Relaxed structures from a DFT study of these cases:
- Fe (Im-3m)
- pseudomorphic Fe on Ag(111)

They can include metastable forms and reference structures, such as a clean host or a free molecule. Learned potentials proposed many of the starting structures, and made any amorphous part.

Whole layers (Ag8Fe, net moment 3.1 μB), relaxed in r2SCAN+rVV10 with the first 2 atoms held:
9
Lattice="2.8829 0 0 1.4414 2.4966 0 0 0 38.5" pbc="T T F"
Ag 1.441 0.832 2
Ag 2.883 1.664 4.354
Ag 1.442 2.496 6.705
Ag 1.443 0.83 9.059
Ag 2.886 1.662 11.414
Ag 1.445 2.493 13.771
Ag 1.446 0.828 16.123
Ag 2.888 1.659 18.485
Fe 1.447 2.491 20.674

Whole layers (Ag8Fe, net moment 3.1 μB), relaxed in r2SCAN+rVV10 with the first 2 atoms held:
9
Lattice="2.8829 0 0 1.4414 2.4966 0 0 0 38.5" pbc="T T F"
Ag 1.441 0.832 2
Ag 2.883 1.664 4.354
Ag 1.441 2.496 6.705
Ag 1.44 0.831 9.06
Ag 2.881 1.662 11.414
Ag 4.321 2.493 13.77
Ag 1.439 0.828 16.122
Ag 2.877 1.658 18.484
Fe 0.098 0.053 20.676

Whole layers (Ag8Fe, net moment 3.1 μB), relaxed in r2SCAN+rVV10 with the first 2 atoms held:
9
Lattice="2.8829 0 0 1.4414 2.4966 0 0 0 38.5" pbc="T T F"
Ag 1.441 0.832 2
Ag 2.883 1.664 4.354
Ag 0 0 6.705
Ag 1.442 0.833 9.059
Ag 2.883 1.665 11.413
Ag 0.001 0.001 13.77
Ag 1.442 0.834 16.123
Ag 2.884 1.666 18.494
Fe 1.443 0.834 20.69

Whole layers (Ag8Fe, net moment 3.1 μB), relaxed in r2SCAN+rVV10 with the first 2 atoms held:
9
Lattice="2.8829 0 0 1.4414 2.4966 0 0 0 38.5" pbc="T T F"
Ag 1.441 0.832 2
Ag 2.883 1.664 4.354
Ag 2.883 0.001 6.705
Ag 1.442 0.834 9.06
Ag 2.883 1.667 11.414
Ag 2.883 0.004 13.771
Ag 1.442 0.836 16.122
Ag 2.884 1.679 18.493
Fe 1.442 0.981 20.689

Whole layers (Ag8Fe, net moment 3 μB), relaxed in PBEsol with the first 2 atoms held:
9
Lattice="2.8668 0 0 1.4334 2.4827 0 0 0 38.2848" pbc="T T F"
Ag 1.433 0.828 1.989
Ag 2.867 1.655 4.33
Ag 0.001 0.001 6.667
Ag 1.436 0.829 9.009
Ag 2.871 1.657 11.351
Ag 0.007 0.003 13.694
Ag 1.442 0.832 16.036
Ag 2.879 1.661 18.387
Fe 0.012 0.006 20.528

Whole layers (Ag8Fe, net moment 3 μB), relaxed in rev-vdW-DF2 with the first 2 atoms held:
9
Lattice="2.9051 0 0 1.4526 2.5159 0 0 0 38.7976" pbc="T T F"
Ag 1.453 0.839 2.015
Ag 2.905 1.677 4.388
Ag 0.001 0 6.757
Ag 1.455 0.84 9.129
Ag 2.909 1.679 11.502
Ag 0.005 0.002 13.877
Ag 1.46 0.842 16.25
Ag 2.913 1.681 18.632
Fe 0.008 0.004 20.802

Whole layers (Ag8Fe, net moment 3.1 μB), relaxed in RPBE with the first 2 atoms held:
9
Lattice="2.9775 0 0 1.4888 2.5786 0 0 0 39.7643" pbc="T T F"
Ag 1.489 0.86 2.066
Ag 2.978 1.719 4.497
Ag 4.465 2.578 6.922
Ag 1.486 0.858 9.351
Ag 2.974 1.717 11.782
Ag 4.462 2.576 14.217
Ag 1.483 0.856 16.647
Ag 2.97 1.714 19.088
Fe 4.459 2.574 21.298

Whole layers (Ag8Fe2, net moment 6 μB), relaxed in r2SCAN+rVV10 with the first 2 atoms held:
10
Lattice="2.8829 0 0 1.4414 2.4966 0 0 0 38.5" pbc="T T F"
Ag 1.441 0.832 2
Ag 2.883 1.664 4.354
Ag 0.001 0 6.706
Ag 1.443 0.833 9.069
Ag 2.885 1.665 11.427
Ag 0.003 0.001 13.789
Ag 1.445 0.834 16.144
Ag 2.888 1.667 18.51
Fe 0.006 0.003 20.708
Fe 1.447 0.836 22.421

Whole layers (Ag8Fe2, net moment 6 μB), relaxed in r2SCAN+rVV10 with the first 2 atoms held:
10
Lattice="2.8829 0 0 1.4414 2.4966 0 0 0 38.5" pbc="T T F"
Ag 1.441 0.832 2
Ag 2.883 1.664 4.354
Ag 0 0 6.705
Ag 1.441 0.832 9.068
Ag 2.883 1.664 11.426
Ag 2.882 0 13.788
Ag 1.441 0.832 16.143
Ag 2.882 1.664 18.514
Fe 2.882 0 20.737
Fe 2.882 1.664 22.428

Whole layers (Ag8Fe2, net moment 5.5 μB), relaxed in PBEsol with the first 2 atoms held:
10
Lattice="2.8668 0 0 1.4334 2.4827 0 0 0 38.2848" pbc="T T F"
Ag 1.433 0.828 1.989
Ag 2.867 1.655 4.33
Ag 2.863 0.003 6.667
Ag 1.426 0.833 9.013
Ag 2.857 1.663 11.356
Ag 2.855 0.01 13.702
Ag 1.421 0.838 16.046
Ag 2.855 1.665 18.398
Fe 2.857 0.009 20.578
Fe 1.423 0.836 22.217

Whole layers (Ag8Fe2, net moment 5.6 μB), relaxed in rev-vdW-DF2 with the first 2 atoms held:
10
Lattice="2.9051 0 0 1.4526 2.5159 0 0 0 38.7976" pbc="T T F"
Ag 1.453 0.839 2.015
Ag 2.905 1.677 4.388
Ag 0.001 0 6.758
Ag 1.454 0.84 9.137
Ag 2.907 1.679 11.514
Ag 0.003 0.002 13.894
Ag 1.456 0.841 16.27
Ag 2.91 1.68 18.656
Fe 0.005 0.003 20.86
Fe 1.457 0.842 22.506

Whole layers (Ag8Fe2, net moment 5.8 μB), relaxed in RPBE with the first 2 atoms held:
10
Lattice="2.9775 0 0 1.4888 2.5786 0 0 0 39.7643" pbc="T T F"
Ag 1.489 0.86 2.066
Ag 2.978 1.719 4.497
Ag 0 0 6.922
Ag 1.49 0.86 9.359
Ag 2.979 1.72 11.793
Ag 0.002 0.001 14.232
Ag 1.491 0.86 16.664
Ag 2.981 1.72 19.113
Fe 0.004 0.001 21.366
Fe 1.493 0.861 23.041

Whole layers (Ag8Fe3, net moment 9 μB), relaxed in r2SCAN+rVV10 with the first 2 atoms held:
11
Lattice="2.8829 0 0 1.4414 2.4966 0 0 0 38.5" pbc="T T F"
Ag 1.441 0.832 2
Ag 2.883 1.664 4.354
Ag 0 0 6.707
Ag 1.441 0.832 9.063
Ag 2.882 1.665 11.42
Ag 2.882 0.001 13.778
Ag 1.441 0.833 16.135
Ag 2.881 1.665 18.499
Fe 2.88 0 20.683
Fe 1.438 0.832 22.517
Fe 2.879 1.664 24.342

Whole layers (Ag8Fe3, net moment 9 μB), relaxed in r2SCAN+rVV10 with the first 2 atoms held:
11
Lattice="2.8829 0 0 1.4414 2.4966 0 0 0 38.5" pbc="T T F"
Ag 1.441 0.832 2
Ag 2.883 1.664 4.354
Ag 1.441 2.496 6.705
Ag 1.442 0.831 9.059
Ag 2.884 1.663 11.414
Ag 1.444 2.495 13.77
Ag 1.445 0.831 16.125
Ag 2.887 1.663 18.488
Fe 1.447 2.496 20.673
Fe 1.447 0.831 22.493
Fe 1.446 2.495 24.3

Whole layers (Ag8Fe3, net moment 8.4 μB), relaxed in PBEsol with the first 2 atoms held:
11
Lattice="2.8668 0 0 1.4334 2.4827 0 0 0 38.2848" pbc="T T F"
Ag 1.433 0.828 1.989
Ag 2.867 1.655 4.33
Ag 4.299 2.482 6.667
Ag 1.431 0.827 9.013
Ag 2.864 1.654 11.358
Ag 4.296 2.481 13.705
Ag 1.428 0.826 16.049
Ag 2.861 1.652 18.402
Fe 4.293 2.479 20.558
Fe 1.426 0.824 22.369
Fe 2.859 1.652 24.136

Whole layers (Ag8Fe3, net moment 8.4 μB), relaxed in rev-vdW-DF2 with the first 2 atoms held:
11
Lattice="2.9051 0 0 1.4526 2.5159 0 0 0 38.7976" pbc="T T F"
Ag 1.453 0.839 2.015
Ag 2.905 1.677 4.388
Ag 4.355 2.515 6.757
Ag 1.448 0.838 9.135
Ag 2.899 1.676 11.51
Ag 4.35 2.514 13.889
Ag 1.443 0.836 16.265
Ag 2.895 1.675 18.648
Fe 4.347 2.513 20.827
Fe 1.442 0.836 22.643
Fe 2.894 1.675 24.419

Whole layers (Ag8Fe3, net moment 8.8 μB), relaxed in RPBE with the first 2 atoms held:
11
Lattice="2.9775 0 0 1.4888 2.5786 0 0 0 39.7643" pbc="T T F"
Ag 1.489 0.86 2.066
Ag 2.978 1.719 4.497
Ag 0 0 6.924
Ag 1.489 0.86 9.357
Ag 2.978 1.719 11.791
Ag 0 0 14.229
Ag 1.489 0.86 16.665
Ag 2.978 1.719 19.108
Fe 0 0 21.33
Fe 1.489 0.86 23.179
Fe 2.978 1.719 24.985

Whole layers (Ag8Fe, net moment 3.1 μB), relaxed in r2SCAN+rVV10 with the first 2 atoms held:
9
Lattice="2.8829 0 0 1.4414 2.4966 0 0 0 38.5" pbc="T T F"
Ag 1.441 0.832 2
Ag 2.883 1.664 4.354
Ag 0 0 6.707
Ag 1.442 0.832 9.063
Ag 2.884 1.665 11.42
Ag 0.001 0.001 13.776
Ag 1.442 0.833 16.134
Fe 2.884 1.665 18.315
Ag 0.002 0.001 20.474

Whole layers (Ag8Fe, net moment 3.1 μB), relaxed in r2SCAN+rVV10 with the first 2 atoms held:
9
Lattice="2.8829 0 0 1.4414 2.4966 0 0 0 38.5" pbc="T T F"
Ag 1.441 0.832 2
Ag 2.883 1.664 4.354
Ag 1.441 2.496 6.706
Ag 1.441 0.831 9.062
Ag 2.883 1.663 11.417
Ag 1.441 2.495 13.775
Ag 1.442 0.831 16.135
Fe 2.883 1.663 18.322
Ag 1.442 0.831 20.486

Whole layers (Ag8Fe, net moment 2.9 μB), relaxed in PBEsol with the first 2 atoms held:
9
Lattice="2.8668 0 0 1.4334 2.4827 0 0 0 38.2848" pbc="T T F"
Ag 1.433 0.828 1.989
Ag 2.867 1.655 4.33
Ag 2.866 0 6.669
Ag 1.433 0.827 9.015
Ag 2.866 1.655 11.36
Ag 4.299 2.482 13.707
Ag 1.432 0.827 16.058
Fe 2.865 1.654 18.211
Ag 4.298 2.482 20.336

Whole layers (Ag8Fe, net moment 2.9 μB), relaxed in rev-vdW-DF2 with the first 2 atoms held:
9
Lattice="2.9051 0 0 1.4526 2.5159 0 0 0 38.7976" pbc="T T F"
Ag 1.453 0.839 2.015
Ag 2.905 1.677 4.388
Ag 1.452 2.516 6.759
Ag 1.452 0.838 9.135
Ag 2.904 1.677 11.51
Ag 4.356 2.515 13.889
Ag 1.451 0.838 16.271
Fe 2.903 1.676 18.446
Ag 4.356 2.515 20.596

Whole layers (Ag8Fe, net moment 3 μB), relaxed in RPBE with the first 2 atoms held:
9
Lattice="2.9775 0 0 1.4888 2.5786 0 0 0 39.7643" pbc="T T F"
Ag 1.489 0.86 2.066
Ag 2.978 1.719 4.497
Ag 0 0 6.923
Ag 1.489 0.86 9.354
Ag 2.978 1.719 11.788
Ag 0 0 14.226
Ag 1.489 0.86 16.667
Fe 2.978 1.719 18.881
Ag 0 0 21.072
